Relaxed structures from a DFT study of SiH3 adsorbed on Si(100)-(2×1), with one Cl on each dimer atom

They can include metastable forms and reference structures, such as a clean host or a free molecule. Learned potentials proposed many of the starting structures, and made any amorphous part.

A slab (Cl8H19Si57, net moment 1 μB), relaxed in r2SCAN+rVV10 with the first 32 atoms held:
84
Lattice="10.8715 0 0 0 10.8715 0 0 0 28" pbc="T T F"
H 0.805 0.805 5.004
H 6.24 0.804 5
H 1.913 1.913 5.004
H 7.35 1.914 5
H 3.523 3.523 5.004
H 8.958 3.522 5
H 4.63 4.63 5.004
H 10.068 4.632 5
H 0.804 6.24 5
H 6.241 6.241 5.004
H 7.348 7.348 5.004
H 1.914 7.35 5
H 3.522 8.958 5
H 8.959 8.959 5.004
H 4.632 10.068 5
H 10.066 10.066 5.004
Si 0 0 5.927
Si 5.436 0 5.927
Si 2.718 2.718 5.927
Si 8.154 2.718 5.927
Si 0 5.436 5.927
Si 5.436 5.436 5.927
Si 2.718 8.154 5.927
Si 8.154 8.154 5.927
Si 4.077 1.359 7.286
Si 9.513 1.359 7.286
Si 1.359 4.077 7.286
Si 6.795 4.077 7.286
Si 4.077 6.795 7.286
Si 9.513 6.795 7.286
Si 1.359 9.513 7.286
Si 6.795 9.513 7.286
Si 8.131 0.018 8.648
Si 5.454 2.702 8.638
Si 10.845 2.751 8.645
Si 8.183 5.412 8.638
Si 2.686 5.461 8.645
Si 0.024 8.126 8.638
Si 5.419 8.177 8.649
Si 2.736 10.85 8.638
Si 1.357 1.365 9.911
Si 4.065 4.077 9.917
Si 6.807 6.774 9.931
Si 9.53 9.501 9.931
Si 6.801 1.374 10.068
Si 9.519 4.102 10.09
Si 1.337 6.791 10.088
Si 4.063 9.504 10.073
Si 0.003 0.013 11.237
Si 2.701 2.725 11.238
Si 5.421 5.435 11.237
Si 8.128 8.179 11.233
Si 5.426 0.014 11.431
Si 8.153 2.747 11.466
Si 10.867 5.446 11.525
Si 2.696 8.143 11.472
Si 9.581 1.324 12.699
Si 4.014 1.431 12.685
Si 6.718 4.158 12.718
Si 4.111 6.705 12.712
Si 6.841 9.469 12.689
Si 1.282 9.583 12.716
Si 1.451 4.007 12.769
Si 9.717 6.601 13.323
Si 2.245 0.49 13.906
Si 0.524 2.175 13.942
Si 4.924 3.217 13.912
Si 5.876 7.704 13.886
Si 8.598 10.436 13.896
Si 3.238 4.931 14.009
Si 7.524 5.966 14.002
Si 10.339 8.794 14.005
Cl 10.727 5.589 14.915
Cl 2.805 0.012 15.827
Cl 8.009 0.083 15.796
Cl 5.412 2.606 15.824
Cl 5.345 8.284 15.791
Cl 0.027 2.425 15.926
Cl 7.584 5.458 16.002
Cl 10.822 8.742 16.011
Si 2.969 5.487 16.281
H 2.371 6.836 16.399
H 2.112 4.468 16.932
H 4.323 5.471 16.883

A slab (Cl8H19Si57, net moment 1 μB), relaxed in r2SCAN+rVV10 with the first 32 atoms held:
84
Lattice="10.8715 0 0 0 10.8715 0 0 0 28" pbc="T T F"
H 0.805 0.805 5.004
H 6.24 0.804 5
H 1.913 1.913 5.004
H 7.35 1.914 5
H 3.523 3.523 5.004
H 8.958 3.522 5
H 4.63 4.63 5.004
H 10.068 4.632 5
H 0.804 6.24 5
H 6.241 6.241 5.004
H 7.348 7.348 5.004
H 1.914 7.35 5
H 3.522 8.958 5
H 8.959 8.959 5.004
H 4.632 10.068 5
H 10.066 10.066 5.004
Si 0 0 5.927
Si 5.436 0 5.927
Si 2.718 2.718 5.927
Si 8.154 2.718 5.927
Si 0 5.436 5.927
Si 5.436 5.436 5.927
Si 2.718 8.154 5.927
Si 8.154 8.154 5.927
Si 4.077 1.359 7.286
Si 9.513 1.359 7.286
Si 1.359 4.077 7.286
Si 6.795 4.077 7.286
Si 4.077 6.795 7.286
Si 9.513 6.795 7.286
Si 1.359 9.513 7.286
Si 6.795 9.513 7.286
Si 8.131 0.025 8.642
Si 5.457 2.696 8.642
Si 10.852 2.738 8.643
Si 8.176 5.414 8.643
Si 2.694 5.459 8.642
Si 0.021 8.134 8.642
Si 5.418 8.173 8.644
Si 2.742 10.848 8.643
Si 1.363 1.358 9.923
Si 4.074 4.076 9.918
Si 6.798 6.793 9.928
Si 9.513 9.516 9.92
Si 6.792 1.36 10.078
Si 9.514 4.076 10.076
Si 1.358 6.798 10.077
Si 4.081 9.511 10.079
Si 2.723 2.715 11.245
Si 5.437 5.43 11.242
Si 8.159 8.154 11.247
Si 0.004 10.87 11.242
Si 8.155 2.718 11.472
Si 0.001 5.435 11.471
Si 2.721 8.152 11.474
Si 5.439 10.87 11.479
Si 9.579 1.29 12.719
Si 4.014 1.423 12.732
Si 1.428 4.012 12.72
Si 6.736 4.145 12.725
Si 4.144 6.723 12.721
Si 9.448 6.854 12.726
Si 6.866 9.445 12.729
Si 1.3 9.581 12.725
Si 2.21 0.511 13.942
Si 0.498 2.221 13.929
Si 4.941 3.223 13.937
Si 3.224 4.928 13.936
Si 7.641 5.951 13.907
Si 5.943 7.64 13.932
Si 10.377 8.651 13.93
Si 8.666 10.364 13.937
Cl 5.374 8.172 15.848
Cl 2.694 0.03 15.886
Cl 10.843 2.745 15.852
Cl 5.466 2.76 15.877
Cl 2.726 5.416 15.875
Cl 0.022 8.131 15.862
Cl 8.175 10.87 15.876
Cl 8.374 5.223 17.193
H 8.089 8.098 17.364
Si 8.306 6.971 18.29
H 9.594 7.107 18.999
H 7.189 6.857 19.25

A slab (Cl8H19Si57, net moment 1 μB), relaxed in r2SCAN+rVV10 with the first 32 atoms held:
84
Lattice="10.8715 0 0 0 10.8715 0 0 0 28" pbc="T T F"
H 0.805 0.805 5.004
H 6.24 0.804 5
H 1.913 1.913 5.004
H 7.35 1.914 5
H 3.523 3.523 5.004
H 8.958 3.522 5
H 4.63 4.63 5.004
H 10.068 4.632 5
H 0.804 6.24 5
H 6.241 6.241 5.004
H 7.348 7.348 5.004
H 1.914 7.35 5
H 3.522 8.958 5
H 8.959 8.959 5.004
H 4.632 10.068 5
H 10.066 10.066 5.004
Si 0 0 5.927
Si 5.436 0 5.927
Si 2.718 2.718 5.927
Si 8.154 2.718 5.927
Si 0 5.436 5.927
Si 5.436 5.436 5.927
Si 2.718 8.154 5.927
Si 8.154 8.154 5.927
Si 4.077 1.359 7.286
Si 9.513 1.359 7.286
Si 1.359 4.077 7.286
Si 6.795 4.077 7.286
Si 4.077 6.795 7.286
Si 9.513 6.795 7.286
Si 1.359 9.513 7.286
Si 6.795 9.513 7.286
Si 8.132 0.022 8.643
Si 5.458 2.696 8.643
Si 10.85 2.74 8.643
Si 8.176 5.414 8.643
Si 2.696 5.458 8.643
Si 0.022 8.133 8.643
Si 5.415 8.175 8.643
Si 2.74 10.85 8.643
Si 1.359 1.359 9.922
Si 4.077 4.077 9.922
Si 6.795 6.795 9.922
Si 9.512 9.513 9.923
Si 6.795 1.359 10.077
Si 9.513 4.077 10.077
Si 1.359 6.795 10.077
Si 4.077 9.513 10.077
Si 0 0 11.244
Si 2.718 2.718 11.242
Si 5.436 5.436 11.244
Si 8.153 8.154 11.246
Si 5.436 0 11.474
Si 8.154 2.718 11.474
Si 0 5.437 11.473
Si 2.718 8.154 11.473
Si 9.578 1.294 12.725
Si 4.012 1.425 12.723
Si 1.424 4.011 12.722
Si 6.73 4.143 12.725
Si 4.143 6.73 12.724
Si 9.448 6.861 12.726
Si 6.86 9.447 12.727
Si 1.294 9.579 12.725
Si 2.215 0.506 13.935
Si 0.503 2.216 13.937
Si 4.933 3.222 13.936
Si 3.221 4.931 13.933
Si 7.651 5.94 13.939
Si 5.939 7.649 13.939
Si 10.37 8.657 13.938
Si 8.658 10.368 13.939
Cl 2.712 0.013 15.871
Cl 0.008 2.713 15.872
Cl 5.427 2.728 15.873
Cl 2.72 5.425 15.87
Cl 8.147 5.444 15.874
Cl 5.435 8.139 15.874
Cl 0.003 8.157 15.872
Cl 8.162 10.863 15.875
H 2.775 8.584 17.884
H 1.425 6.7 18.672
H 3.864 6.643 18.911
Si 2.654 7.502 18.89

A slab (Cl8H19Si57, net moment 1 μB), relaxed in r2SCAN+rVV10 with the first 32 atoms held:
84
Lattice="10.8715 0 0 0 10.8715 0 0 0 28" pbc="T T F"
H 0.805 0.805 5.004
H 6.24 0.804 5
H 1.913 1.913 5.004
H 7.35 1.914 5
H 3.523 3.523 5.004
H 8.958 3.522 5
H 4.63 4.63 5.004
H 10.068 4.632 5
H 0.804 6.24 5
H 6.241 6.241 5.004
H 7.348 7.348 5.004
H 1.914 7.35 5
H 3.522 8.958 5
H 8.959 8.959 5.004
H 4.632 10.068 5
H 10.066 10.066 5.004
Si 0 0 5.927
Si 5.436 0 5.927
Si 2.718 2.718 5.927
Si 8.154 2.718 5.927
Si 0 5.436 5.927
Si 5.436 5.436 5.927
Si 2.718 8.154 5.927
Si 8.154 8.154 5.927
Si 4.077 1.359 7.286
Si 9.513 1.359 7.286
Si 1.359 4.077 7.286
Si 6.795 4.077 7.286
Si 4.077 6.795 7.286
Si 9.513 6.795 7.286
Si 1.359 9.513 7.286
Si 6.795 9.513 7.286
Si 8.133 0.021 8.643
Si 5.457 2.694 8.64
Si 10.849 2.74 8.643
Si 8.171 5.418 8.644
Si 2.698 5.457 8.643
Si 0.026 8.132 8.64
Si 5.414 8.176 8.645
Si 2.74 10.849 8.644
Si 1.358 1.357 9.923
Si 4.077 4.073 9.92
Si 6.789 6.796 9.931
Si 9.519 9.513 9.918
Si 6.79 1.355 10.075
Si 9.51 4.079 10.074
Si 1.367 6.802 10.077
Si 4.077 9.512 10.081
Si 2.718 2.716 11.241
Si 8.156 8.159 11.241
Si 0 10.87 11.248
Si 5.425 5.436 11.251
Si 8.144 2.718 11.465
Si 0.001 5.446 11.46
Si 2.725 8.157 11.488
Si 5.432 10.87 11.48
Si 9.562 1.294 12.714
Si 4.01 1.429 12.734
Si 1.423 4.024 12.705
Si 6.725 4.142 12.72
Si 4.148 6.734 12.747
Si 9.454 6.868 12.714
Si 6.86 9.444 12.727
Si 1.297 9.584 12.74
Si 2.181 0.547 13.931
Si 0.472 2.245 13.909
Si 4.932 3.227 13.942
Si 3.211 4.928 13.94
Si 7.674 5.926 13.928
Si 5.98 7.622 13.906
Si 10.37 8.66 13.94
Si 8.655 10.368 13.938
H 3.655 8.273 15.677
Cl 10.836 2.724 15.846
Cl 8.269 5.355 15.814
Cl 2.562 0.214 15.939
Cl 5.436 2.732 15.877
Cl 2.656 5.351 15.879
Cl 0.01 8.166 15.875
Cl 8.143 10.835 15.88
H 5.224 9.782 16.766
Si 4.347 8.608 16.941
Cl 5.548 7.008 17.443
H 3.367 8.81 18.028

A slab (Cl8H19Si57, net moment 1 μB), relaxed in r2SCAN+rVV10 with the first 32 atoms held:
84
Lattice="10.8715 0 0 0 10.8715 0 0 0 28" pbc="T T F"
H 0.805 0.805 5.004
H 6.24 0.804 5
H 1.913 1.913 5.004
H 7.35 1.914 5
H 3.523 3.523 5.004
H 8.958 3.522 5
H 4.63 4.63 5.004
H 10.068 4.632 5
H 0.804 6.24 5
H 6.241 6.241 5.004
H 7.348 7.348 5.004
H 1.914 7.35 5
H 3.522 8.958 5
H 8.959 8.959 5.004
H 4.632 10.068 5
H 10.066 10.066 5.004
Si 0 0 5.927
Si 5.436 0 5.927
Si 2.718 2.718 5.927
Si 8.154 2.718 5.927
Si 0 5.436 5.927
Si 5.436 5.436 5.927
Si 2.718 8.154 5.927
Si 8.154 8.154 5.927
Si 4.077 1.359 7.286
Si 9.513 1.359 7.286
Si 1.359 4.077 7.286
Si 6.795 4.077 7.286
Si 4.077 6.795 7.286
Si 9.513 6.795 7.286
Si 1.359 9.513 7.286
Si 6.795 9.513 7.286
Si 8.132 0.023 8.643
Si 5.454 2.702 8.645
Si 10.851 2.738 8.643
Si 8.178 5.415 8.64
Si 2.696 5.458 8.644
Si 0.024 8.132 8.644
Si 5.414 8.174 8.643
Si 2.74 10.846 8.64
Si 1.359 1.353 9.919
Si 4.075 4.083 9.932
Si 6.798 6.795 9.919
Si 9.515 9.514 9.922
Si 6.793 1.362 10.074
Si 9.517 4.082 10.075
Si 1.36 6.795 10.081
Si 4.07 9.505 10.077
Si 2.712 2.716 11.243
Si 8.156 8.154 11.24
Si 0.001 10.87 11.247
Si 5.435 5.447 11.251
Si 5.426 -0.001 11.46
Si 8.153 2.728 11.463
Si 0.003 5.44 11.48
Si 2.715 8.148 11.488
Si 9.578 1.31 12.712
Si 4.005 1.418 12.715
Si 1.427 4.012 12.73
Si 6.731 4.146 12.719
Si 4.14 6.726 12.749
Si 9.444 6.862 12.732
Si 6.848 9.449 12.704
Si 1.288 9.575 12.74
Si 2.213 0.502 13.939
Si 0.504 2.215 13.938
Si 4.947 3.199 13.929
Si 3.251 4.893 13.904
Si 7.647 5.938 13.94
Si 5.948 7.659 13.941
Si 10.323 8.692 13.93
Si 8.626 10.401 13.907
H 2.627 7.299 15.746
Cl 8.143 0.039 15.841
Cl 5.515 2.609 15.817
Cl 0.031 2.71 15.882
Cl 8.145 5.433 15.875
Cl 5.534 8.206 15.884
Cl 10.65 8.315 15.94
Cl 2.707 10.864 15.874
H 1.098 5.579 16.541
Si 2.209 6.481 16.907
Cl 3.813 5.305 17.452
H 1.858 7.339 18.057
